Relaxed structures: Fm-3m VN(100) on P63/mmc Al5C3N(0001)

8 cells of VN(100) on 7 of Al5C3N(0001), with [01-1] along [1-100]; the film is strained by +0.3% and −0.7% in the plane and +0.4% along its normal. The learned potential PET-MAD placed the film on the substrate, for up to three pairs of terminations. DFT then relaxed up to 6 Å on each side of the interface, with the rest of the substrate held and the rest of the film rigid, and the same atoms of each slab alone.

The strained slab of Fm-3m VN(100) alone (48 N and 48 V atoms), relaxed in r2SCAN+rVV10:
96
Lattice="0 5.7543 0 -11.6279 -2.8772 0 0 0 24" pbc="T T F"
N -9.735 -0.397 6.834
N -6.826 -0.399 6.839
N -3.916 -0.43 6.772
N -1.03 2.448 6.784
N -9.748 2.474 6.801
N -6.811 2.455 6.793
N -3.916 2.471 6.779
N -1.02 5.35 6.783
V -11.161 -1.866 7.058
V -8.249 -1.865 7.09
V -11.268 0.988 7.064
V -5.293 0.994 7.061
V -2.494 1.038 7.052
V -8.302 1.12 7.064
V -5.393 3.882 7.064
V -2.464 3.936 7.052
V -6.786 -0.467 8.892
V -9.832 -0.35 8.897
V -3.955 -0.298 8.892
V -3.923 2.275 8.854
V -9.605 2.566 8.895
V -6.939 2.589 8.891
V -0.94 2.568 8.888
V -1.012 5.196 8.856
N -11.209 -1.867 8.969
N -8.318 -1.717 9.037
N -8.272 1.031 8.981
N -2.366 1.006 8.966
N -11.112 1.111 9.002
N -5.484 1.054 8.983
N -5.32 3.871 8.972
N -2.544 3.875 8.956
N -9.831 -0.372 11.011
N -6.741 -0.382 11.01
N -3.923 -0.387 10.992
N -3.887 2.376 10.97
N -9.69 2.53 11.008
N -6.881 2.525 11.006
N -1.013 2.499 10.994
N -1.055 5.26 10.978
V -11.3 -1.903 11.091
V -8.288 -1.615 11.127
V -8.281 0.96 11.085
V -2.322 0.955 11.095
V -11.157 1.171 11.118
V -5.41 1.154 11.103
V -5.278 3.84 11.081
V -2.618 3.825 11.091
N -11.19 -1.822 13.06
N -8.283 -1.822 13.06
V -9.736 -0.384 13.06
V -6.829 -0.384 13.06
V -3.922 -0.384 13.06
N -11.19 1.055 13.06
N -8.283 1.055 13.06
N -5.376 1.055 13.06
N -2.469 1.055 13.06
V -9.736 2.493 13.06
V -6.829 2.493 13.06
V -3.922 2.493 13.06
V -1.015 2.493 13.06
N -5.376 3.932 13.06
N -2.469 3.932 13.06
V -1.015 5.37 13.06
N -9.732 -0.387 15.096
N -6.825 -0.387 15.096
N -3.918 -0.387 15.096
N -9.732 2.491 15.096
N -6.825 2.491 15.096
N -3.918 2.491 15.096
N -1.012 2.491 15.096
N -1.012 5.368 15.096
V -11.188 -1.827 15.21
V -8.281 -1.827 15.21
V -11.188 1.051 15.21
V -8.281 1.051 15.21
V -5.374 1.051 15.21
V -2.467 1.051 15.21
V -5.374 3.928 15.21
V -2.467 3.928 15.21
V -9.736 -0.383 17.012
V -6.83 -0.383 17.012
V -3.922 -0.383 17.012
V -9.736 2.494 17.012
V -6.83 2.494 17.012
V -3.922 2.494 17.012
V -1.015 2.494 17.012
V -1.015 5.372 17.012
N -11.186 -1.819 17.263
N -8.279 -1.819 17.263
N -11.186 1.058 17.263
N -8.279 1.058 17.263
N -5.372 1.058 17.263
N -2.465 1.058 17.263
N -5.372 3.935 17.263
N -2.465 3.935 17.263

The interface (70 Al, 42 C, 62 N and 48 V atoms), relaxed in r2SCAN+rVV10:
222
Lattice="0 5.7543 0 -11.6279 -2.8772 0 0 0 44.8" pbc="T T F"
Al -9.967 -0.001 6.7
Al -6.645 -0.001 6.7
Al -3.323 -0.001 6.7
Al -8.306 2.876 6.7
Al -4.984 2.876 6.7
Al -1.662 2.876 6.7
Al -0.001 5.753 6.7
C -8.306 -0.96 6.944
C -4.984 -0.96 6.944
C -9.967 1.917 6.944
C -6.645 1.917 6.944
C -3.323 1.917 6.944
C -0.001 1.917 6.944
C -1.662 4.794 6.944
Al -11.624 -0.961 8.885
Al -8.302 -0.961 8.885
Al -4.98 -0.961 8.885
Al -9.963 1.916 8.885
Al -6.641 1.916 8.885
Al -3.319 1.916 8.885
Al -1.658 4.793 8.885
C -9.966 -0.002 9.892
C -6.644 -0.002 9.892
C -3.321 -0.002 9.892
C -8.305 2.875 9.892
C -4.983 2.875 9.892
C -1.66 2.875 9.892
C 0.001 5.753 9.892
Al -9.966 -1.92 10.877
Al -8.305 0.958 10.877
Al -4.983 0.958 10.877
Al -1.661 0.958 10.877
Al -6.644 3.835 10.877
Al -3.322 3.835 10.877
Al 0 3.835 10.877
C -9.967 -1.918 12.79
C -8.306 0.959 12.79
C -4.983 0.959 12.79
C -1.661 0.959 12.79
C -6.644 3.836 12.79
C -3.322 3.836 12.79
C 0 3.836 12.79
Al -9.967 0 13.082
Al -6.644 0 13.082
Al -3.322 0 13.082
Al 0 0 13.082
Al -8.306 2.877 13.082
Al -4.983 2.877 13.082
Al -1.661 2.877 13.082
Al -9.967 -1.918 15.073
N -9.967 0 15.073
N -6.644 0 15.073
N -3.322 0 15.073
N 0 0 15.073
Al -8.306 0.959 15.073
Al -4.983 0.959 15.073
Al -1.661 0.959 15.073
N -8.306 2.877 15.073
N -4.983 2.877 15.073
N -1.661 2.877 15.073
Al -6.644 3.836 15.073
Al -3.322 3.836 15.073
Al 0 3.836 15.073
Al -9.967 0 17.063
Al -6.644 0 17.063
Al -3.322 0 17.063
Al 0 0 17.063
Al -8.306 2.877 17.063
Al -4.983 2.877 17.063
Al -1.661 2.877 17.063
C -9.967 -1.918 17.355
C -8.306 0.959 17.355
C -4.983 0.959 17.355
C -1.661 0.959 17.355
C -6.644 3.836 17.355
C -3.322 3.836 17.355
C 0 3.836 17.355
Al -9.967 -1.918 19.271
Al -8.306 0.959 19.271
Al -4.983 0.959 19.271
Al -1.661 0.959 19.271
Al -6.644 3.836 19.271
Al -3.322 3.836 19.271
Al 0 3.836 19.271
C -9.967 0 20.262
C -6.644 0 20.262
C -3.322 0 20.262
C 0 0 20.262
C -8.306 2.877 20.262
C -4.983 2.877 20.262
C -1.661 2.877 20.262
Al -9.967 1.93 21.236
Al -6.665 1.918 21.239
Al -1.641 4.796 21.24
Al -8.297 -0.961 21.275
Al -4.964 -0.965 21.273
Al -3.342 1.912 21.274
Al -0.01 1.918 21.274
C -9.966 1.94 23.129
C -6.685 1.914 23.136
C -1.621 4.793 23.138
C -8.286 -0.957 23.206
C -4.94 -0.974 23.206
C -3.367 1.903 23.208
C -0.023 1.925 23.205
Al -6.597 0.031 23.488
Al -3.245 -0.03 23.498
Al -9.966 0.053 23.468
Al -11.607 2.849 23.504
Al -8.325 2.846 23.506
Al -5.062 2.847 23.497
Al -1.713 2.911 23.49
Al -8.284 -0.963 25.292
Al -0.022 1.918 25.283
Al -4.918 -0.996 25.355
N -9.968 0.011 25.448
Al -3.393 1.883 25.361
N -6.571 -0.023 25.497
N -3.238 -0.017 25.544
N -5.072 2.859 25.54
N -1.74 2.863 25.505
N -11.585 -2.837 25.558
N -8.345 2.909 25.566
Al -9.97 1.908 25.666
Al -6.724 1.876 25.666
Al -1.577 4.765 25.668
N -9.979 1.717 27.686
N -7.016 1.655 27.685
N -1.281 4.545 27.685
N -4.095 1.569 27.789
N -1.195 1.598 27.846
N -4.196 4.427 27.786
N -7.107 -1.276 27.868
N -9.95 -1.196 27.908
V -2.924 0.075 27.942
V -2.49 2.944 27.947
V -5.404 2.98 27.945
V -8.464 3.146 27.945
V -11.434 -2.537 27.952
V -5.77 0.059 27.984
V -11.352 0.266 28.042
V -8.588 0.29 28.066
V -9.985 -1.506 29.841
V -9.933 1.61 29.799
V -7.151 1.619 29.769
V -4.055 1.756 29.788
V -1.235 4.362 29.753
V -4.292 4.674 29.799
N -11.495 -2.76 29.94
V -6.964 -1.17 29.858
N -2.685 0.2 29.928
V -1.289 1.698 29.854
N -5.615 3.089 29.937
N -2.748 3.149 29.927
N -11.352 0.133 29.968
N -8.552 0.125 29.991
N -5.615 0.335 29.962
N -8.462 3.058 29.96
N -4.071 1.608 31.94
N -1.236 4.373 31.925
N -4.174 4.543 31.947
N -10.014 -1.315 31.952
N -6.994 -1.196 31.975
V -2.536 0.108 32.05
V -11.274 0.156 32.043
V -8.597 0.151 32.041
N -9.967 1.672 31.951
N -7.123 1.667 31.955
N -1.254 1.661 31.956
V -11.623 -2.756 32.069
V -5.593 0.39 32.068
V -5.551 2.991 32.058
V -2.787 3.087 32.069
V -8.49 3.234 32.072
N -11.424 -2.671 34.019
V -9.97 -1.233 34.019
V -7.063 -1.232 34.019
N -11.424 0.206 34.019
N -8.517 0.206 34.019
N -5.61 0.206 34.019
N -2.703 0.206 34.019
V -9.97 1.645 34.019
V -7.063 1.645 34.019
V -4.156 1.645 34.019
V -1.249 1.645 34.019
N -8.517 3.083 34.019
N -5.61 3.083 34.019
N -2.703 3.083 34.019
V -4.156 4.522 34.019
V -1.249 4.522 34.019
N -9.966 -1.235 36.054
N -7.059 -1.235 36.054
N -9.966 1.642 36.054
N -7.059 1.642 36.054
N -4.152 1.642 36.054
N -1.245 1.642 36.054
N -4.152 4.519 36.054
N -1.245 4.519 36.054
V -11.422 -2.675 36.168
V -11.422 0.202 36.168
V -8.515 0.202 36.168
V -5.608 0.202 36.168
V -2.701 0.202 36.168
V -8.515 3.079 36.168
V -5.608 3.079 36.168
V -2.701 3.079 36.168
V -9.97 -1.231 37.97
V -7.064 -1.231 37.97
V -9.97 1.646 37.97
V -7.064 1.646 37.97
V -4.156 1.646 37.97
V -1.25 1.646 37.97
V -4.156 4.523 37.97
V -1.25 4.523 37.97
N -11.42 -2.668 38.221
N -11.42 0.209 38.221
N -8.513 0.209 38.221
N -5.606 0.209 38.221
N -2.699 0.209 38.221
N -8.513 3.086 38.221
N -5.606 3.087 38.221
N -2.699 3.086 38.221
